Relaxed structures from a DFT study of an adlayer of CH3 on Ir(111)

They can include metastable forms and reference structures, such as a clean host or a free molecule. Learned potentials proposed many of the starting structures, and made any amorphous part.

A slab (C14H42Ir96), relaxed in rev-vdW-DF2 with the first 64 atoms held:
152
Lattice="10.9144 0 0 -5.4572 9.4522 0 0 0 27.5" pbc="T T F"
Ir 1.364 0.788 6
Ir 4.093 0.788 6
Ir 6.822 0.788 6
Ir 9.55 0.788 6
Ir 0 3.151 6
Ir 2.729 3.151 6
Ir 5.457 3.151 6
Ir 8.186 3.151 6
Ir -1.364 5.514 6
Ir 1.364 5.514 6
Ir 4.093 5.514 6
Ir 6.822 5.514 6
Ir -2.729 7.877 6
Ir 0 7.877 6
Ir 2.729 7.877 6
Ir 5.457 7.877 6
Ir 0 0 8.228
Ir 2.729 0 8.228
Ir 5.457 0 8.228
Ir 8.186 0 8.228
Ir -1.364 2.363 8.228
Ir 1.364 2.363 8.228
Ir 4.093 2.363 8.228
Ir 6.822 2.363 8.228
Ir -2.729 4.726 8.228
Ir 0 4.726 8.228
Ir 2.729 4.726 8.228
Ir 5.457 4.726 8.228
Ir -4.093 7.089 8.228
Ir -1.364 7.089 8.228
Ir 1.364 7.089 8.228
Ir 4.093 7.089 8.228
Ir 0 1.575 10.456
Ir 2.729 1.575 10.456
Ir 5.457 1.575 10.456
Ir 8.186 1.575 10.456
Ir -1.364 3.938 10.456
Ir 1.364 3.938 10.456
Ir 4.093 3.938 10.456
Ir 6.822 3.938 10.456
Ir -2.729 6.301 10.456
Ir 0 6.301 10.456
Ir 2.729 6.301 10.456
Ir 5.457 6.301 10.456
Ir -4.093 8.665 10.456
Ir -1.364 8.665 10.456
Ir 1.364 8.665 10.456
Ir 4.093 8.665 10.456
Ir 1.364 0.788 12.684
Ir 4.093 0.788 12.684
Ir 6.822 0.788 12.684
Ir 9.55 0.788 12.684
Ir 0 3.151 12.684
Ir 2.729 3.151 12.684
Ir 5.457 3.151 12.684
Ir 8.186 3.151 12.684
Ir -1.364 5.514 12.684
Ir 1.364 5.514 12.684
Ir 4.093 5.514 12.684
Ir 6.822 5.514 12.684
Ir -2.729 7.877 12.684
Ir 0 7.877 12.684
Ir 2.729 7.877 12.684
Ir 5.457 7.877 12.684
Ir 5.462 0.007 14.844
Ir 0.003 0.014 14.935
Ir 2.74 0.03 14.925
Ir 8.2 0.013 14.907
Ir 1.365 2.347 14.907
Ir 4.101 2.349 14.927
Ir 2.727 4.735 14.886
Ir 5.46 4.715 14.862
Ir 8.18 4.726 14.919
Ir 0.006 4.75 14.886
Ir -4.093 7.099 14.854
Ir -1.342 7.082 14.941
Ir 1.357 7.075 14.898
Ir 4.069 7.082 14.904
Ir 6.818 2.349 14.994
Ir 9.547 2.365 14.959
Ir 1.379 3.87 17.047
Ir 5.451 6.26 16.98
Ir -4.128 8.661 17.04
Ir 1.339 8.663 17
Ir 4.098 3.927 17.112
Ir -1.36 3.974 17.069
Ir -2.823 6.356 17.105
Ir -1.364 8.636 17.131
Ir -0.036 1.573 17.229
Ir 8.212 1.554 17.219
Ir 6.819 3.978 17.192
Ir 4.108 8.597 17.176
Ir 5.467 1.646 17.407
Ir 2.688 1.561 17.5
H 1.621 5.55 17.534
Ir 0.067 6.266 17.524
H 2.698 7.629 17.471
H 4.211 5.447 18.005
C 2.708 3.369 18.43
C 0.075 9.343 18.352
H -1.639 8.191 18.609
H -1.523 4.135 18.878
C -0.765 5.024 19.038
C -3.582 7.161 18.952
H -3.895 8.249 18.981
C 4.227 8.067 19.24
C 8.17 1.219 19.302
C -0.036 1.988 19.316
C 6.938 4.338 19.278
H 1.626 7.648 19.323
H 6.473 6.627 19.361
C 0.985 6.774 19.409
H 4.309 6.946 19.353
H 0.105 9.196 19.437
C 2.551 0.872 19.528
C 5.23 2.108 19.497
H 2.69 3.569 19.511
H 7.35 0.565 19.602
H 9.088 0.756 19.627
H -0.917 2.545 19.622
H 0.843 2.556 19.619
H 4.871 3.128 19.632
H 0.019 4.548 19.633
H 5.98 4.752 19.612
H 7.723 5.034 19.559
H 1.593 0.388 19.705
H -1.396 5.659 19.673
H 1.585 5.861 19.695
H -2.757 7.152 19.687
H 3.316 8.421 19.722
H 3.334 0.143 19.752
H 8.092 2.176 19.824
H 7.115 3.416 19.817
H 5.091 8.507 19.753
H -0.045 1.036 19.859
H 4.531 1.427 19.963
H 6.188 1.981 19.989
H 2.624 1.708 20.233
H 0.223 6.949 20.182
Ir 3.212 6.047 20.867
H 1.738 8.094 21.641
H 5.333 4.782 21.748
H 5.674 6.539 21.666
H 2.748 3.64 21.768
H 1.236 4.601 21.861
C 4.913 5.786 21.942
C 2.329 4.635 22.02
C 2.637 7.595 22.043
H 3.455 8.333 22.108
H 4.724 5.867 23.026
H 2.517 4.801 23.095
H 2.414 7.223 23.055

A slab (C14H42Ir96), relaxed in rev-vdW-DF2 with the first 64 atoms held:
152
Lattice="10.9144 0 0 -5.4572 9.4522 0 0 0 27.5" pbc="T T F"
Ir 1.364 0.788 6
Ir 4.093 0.788 6
Ir 6.822 0.788 6
Ir 9.55 0.788 6
Ir 0 3.151 6
Ir 2.729 3.151 6
Ir 5.457 3.151 6
Ir 8.186 3.151 6
Ir -1.364 5.514 6
Ir 1.364 5.514 6
Ir 4.093 5.514 6
Ir 6.822 5.514 6
Ir -2.729 7.877 6
Ir 0 7.877 6
Ir 2.729 7.877 6
Ir 5.457 7.877 6
Ir 0 0 8.228
Ir 2.729 0 8.228
Ir 5.457 0 8.228
Ir 8.186 0 8.228
Ir -1.364 2.363 8.228
Ir 1.364 2.363 8.228
Ir 4.093 2.363 8.228
Ir 6.822 2.363 8.228
Ir -2.729 4.726 8.228
Ir 0 4.726 8.228
Ir 2.729 4.726 8.228
Ir 5.457 4.726 8.228
Ir -4.093 7.089 8.228
Ir -1.364 7.089 8.228
Ir 1.364 7.089 8.228
Ir 4.093 7.089 8.228
Ir 0 1.575 10.456
Ir 2.729 1.575 10.456
Ir 5.457 1.575 10.456
Ir 8.186 1.575 10.456
Ir -1.364 3.938 10.456
Ir 1.364 3.938 10.456
Ir 4.093 3.938 10.456
Ir 6.822 3.938 10.456
Ir -2.729 6.301 10.456
Ir 0 6.301 10.456
Ir 2.729 6.301 10.456
Ir 5.457 6.301 10.456
Ir -4.093 8.665 10.456
Ir -1.364 8.665 10.456
Ir 1.364 8.665 10.456
Ir 4.093 8.665 10.456
Ir 1.364 0.788 12.684
Ir 4.093 0.788 12.684
Ir 6.822 0.788 12.684
Ir 9.55 0.788 12.684
Ir 0 3.151 12.684
Ir 2.729 3.151 12.684
Ir 5.457 3.151 12.684
Ir 8.186 3.151 12.684
Ir -1.364 5.514 12.684
Ir 1.364 5.514 12.684
Ir 4.093 5.514 12.684
Ir 6.822 5.514 12.684
Ir -2.729 7.877 12.684
Ir 0 7.877 12.684
Ir 2.729 7.877 12.684
Ir 5.457 7.877 12.684
Ir 0.027 0.007 14.905
Ir 2.747 0.004 14.897
Ir 5.479 0.002 14.913
Ir 8.196 0.013 14.888
Ir 1.37 2.34 14.925
Ir 4.114 2.356 14.924
Ir 6.808 2.356 14.897
Ir 9.531 2.362 14.925
Ir 0.025 4.739 14.933
Ir 2.745 4.734 14.859
Ir 5.486 4.742 14.884
Ir -2.727 4.771 14.931
Ir -1.36 7.072 14.949
Ir 1.36 7.072 14.897
Ir 4.113 7.076 14.89
Ir 6.818 7.089 14.95
Ir 1.43 3.902 17.035
Ir 4.2 3.937 16.976
Ir 1.29 8.619 17.036
Ir -1.308 8.711 17.021
Ir -1.399 3.942 17.055
Ir 6.799 3.965 17.062
Ir 4.105 8.601 17.059
Ir -0.05 1.596 17.188
Ir 8.013 1.617 17.159
Ir 2.778 6.274 17.203
Ir -4.043 8.748 17.151
Ir -2.709 6.391 17.287
Ir 2.871 1.618 17.375
Ir 0.089 6.075 17.786
H 9.442 0.702 17.895
H 5.462 8.122 18.218
C 2.846 7.886 18.441
Ir 5.289 1.216 18.536
H 4.615 4.629 18.711
H 1.819 8.456 18.725
C 2.288 0.196 18.772
H -1.507 3.687 18.788
C 3.955 5.56 18.757
C 2.467 2.968 18.941
H 1.736 3.863 18.861
H 4.726 6.354 18.901
C -0.67 4.52 19.036
C 6.801 4.189 19.111
C 7.686 1.46 19.218
C -0.244 1.571 19.314
H 3.346 3.456 19.321
C -2.588 6.738 19.309
H -2.337 9.15 19.256
H 6.335 5.153 19.368
H 1.646 0.626 19.536
H 0.109 3.904 19.472
H 3.175 7.759 19.481
H -0.274 8.197 19.496
H -0.219 0.528 19.631
H 6.225 3.42 19.605
H 7.793 4.225 19.562
H -1.889 7.51 19.626
H 8.146 0.565 19.657
H 6.649 1.446 19.701
H 9.738 2.004 19.667
H 8.039 2.354 19.744
H 3.386 5.438 19.691
Ir 6.363 7.258 19.671
H 0.541 2.114 19.833
H 2.037 2.403 19.769
C 0.786 6.291 19.808
H -1.219 4.976 19.86
H -2.409 5.853 19.912
H 1.434 7.147 19.972
C -0.227 9.161 19.991
H 1.346 5.394 20.111
C 4.721 2.14 20.409
H 4.662 3.236 20.401
H -3.826 8.378 20.44
H -0.071 6.395 20.488
H 4.334 8.79 20.618
H 0.688 9.193 20.607
H 3.749 1.734 20.713
H -1.082 9.271 20.672
C 4.929 7.987 21.072
H 5.445 1.873 21.196
H 7.486 5.418 21.372
H 4.266 7.16 21.375
C 6.65 6.125 21.451
H 5.737 5.547 21.665
H 5.388 8.396 21.981
H 6.845 6.79 22.303

A slab (C14H42Ir96), relaxed in rev-vdW-DF2 with the first 64 atoms held:
152
Lattice="10.9144 0 0 -5.4572 9.4522 0 0 0 27.5" pbc="T T F"
Ir 1.364 0.788 6
Ir 4.093 0.788 6
Ir 6.822 0.788 6
Ir 9.55 0.788 6
Ir 0 3.151 6
Ir 2.729 3.151 6
Ir 5.457 3.151 6
Ir 8.186 3.151 6
Ir -1.364 5.514 6
Ir 1.364 5.514 6
Ir 4.093 5.514 6
Ir 6.822 5.514 6
Ir -2.729 7.877 6
Ir 0 7.877 6
Ir 2.729 7.877 6
Ir 5.457 7.877 6
Ir 0 0 8.228
Ir 2.729 0 8.228
Ir 5.457 0 8.228
Ir 8.186 0 8.228
Ir -1.364 2.363 8.228
Ir 1.364 2.363 8.228
Ir 4.093 2.363 8.228
Ir 6.822 2.363 8.228
Ir -2.729 4.726 8.228
Ir 0 4.726 8.228
Ir 2.729 4.726 8.228
Ir 5.457 4.726 8.228
Ir -4.093 7.089 8.228
Ir -1.364 7.089 8.228
Ir 1.364 7.089 8.228
Ir 4.093 7.089 8.228
Ir 0 1.575 10.456
Ir 2.729 1.575 10.456
Ir 5.457 1.575 10.456
Ir 8.186 1.575 10.456
Ir -1.364 3.938 10.456
Ir 1.364 3.938 10.456
Ir 4.093 3.938 10.456
Ir 6.822 3.938 10.456
Ir -2.729 6.301 10.456
Ir 0 6.301 10.456
Ir 2.729 6.301 10.456
Ir 5.457 6.301 10.456
Ir -4.093 8.665 10.456
Ir -1.364 8.665 10.456
Ir 1.364 8.665 10.456
Ir 4.093 8.665 10.456
Ir 1.364 0.788 12.684
Ir 4.093 0.788 12.684
Ir 6.822 0.788 12.684
Ir 9.55 0.788 12.684
Ir 0 3.151 12.684
Ir 2.729 3.151 12.684
Ir 5.457 3.151 12.684
Ir 8.186 3.151 12.684
Ir -1.364 5.514 12.684
Ir 1.364 5.514 12.684
Ir 4.093 5.514 12.684
Ir 6.822 5.514 12.684
Ir -2.729 7.877 12.684
Ir 0 7.877 12.684
Ir 2.729 7.877 12.684
Ir 5.457 7.877 12.684
Ir 8.188 0.033 14.838
Ir 0.003 0.006 14.906
Ir 2.762 0.014 14.878
Ir 5.48 0.03 14.858
Ir 4.102 2.349 14.932
Ir 1.367 2.355 14.944
Ir -0.018 4.741 14.921
Ir 2.762 4.714 14.861
Ir 5.489 4.732 14.933
Ir -1.371 7.07 14.93
Ir 1.369 7.06 14.887
Ir 4.109 7.06 14.872
Ir 6.821 2.375 14.988
Ir 9.525 2.378 14.974
Ir 8.176 4.736 14.973
Ir 6.814 7.056 14.968
Ir 1.347 8.735 16.928
Ir 1.387 3.947 17.011
Ir 4.165 3.892 17.024
Ir 4.125 8.643 16.971
Ir -4.063 8.715 17.012
Ir -1.298 8.742 17.011
Ir -0.041 1.577 17.152
Ir -1.32 3.959 17.18
Ir 6.836 3.951 17.205
Ir 2.76 6.292 17.154
Ir -2.726 6.351 17.245
Ir -0.005 6.361 17.221
Ir 8.169 1.519 17.29
Ir 2.69 1.632 17.575
Ir 5.43 1.601 17.841
Ir 5.43 6.358 17.871
C 2.798 7.726 18.605
H 1.352 4.327 18.74
C 2.315 5.024 18.723
H -0.907 8.326 18.679
H -3.722 8.441 18.661
H 1.89 8.375 18.736
H 3.639 8.501 18.715
C 2.13 0.116 18.884
H 3.136 4.395 19.008
C -0.442 9.375 19.002
C -0.154 1.507 19.232
C -0.958 3.998 19.249
C 7.237 3.973 19.235
H 5.391 8.666 19.195
C 8.141 0.947 19.372
H 8.033 4.641 19.434
C -2.75 6.614 19.355
C 0.178 6.644 19.361
H -2.467 9.222 19.431
H 7.515 2.992 19.544
H 4.729 4.402 19.516
H 0.458 8.989 19.477
H 1.408 0.42 19.623
H -1.041 1.987 19.554
C 2.749 2.38 19.593
H 0.059 3.759 19.56
H -1.159 4.991 19.586
H 2.01 5.578 19.614
H 2.894 7.262 19.597
C 5.422 7.679 19.613
H 8.962 0.298 19.656
H 7.237 0.429 19.67
H -0.22 0.513 19.657
H 0.672 2.018 19.693
C 4.848 5.463 19.715
H 1.032 7.244 19.657
H -2.574 7.628 19.716
H 4.342 0.148 19.828
H 1.86 2.962 19.834
H 3.599 3.021 19.754
H -1.627 3.349 19.797
H 6.4 4.293 19.811
H 7.22 6.276 19.751
H -0.676 7.126 19.829
H 0.29 5.698 19.882
H -1.998 6.025 19.859
C 5.479 2.064 19.968
H 8.241 1.798 20.052
H 5.337 3.12 20.134
H 3.901 5.844 20.102
H 6.305 7.582 20.245
H 2.817 1.581 20.34
H 4.557 7.571 20.27
H 6.431 1.782 20.403
H 5.59 5.603 20.51
H 4.712 1.563 20.552
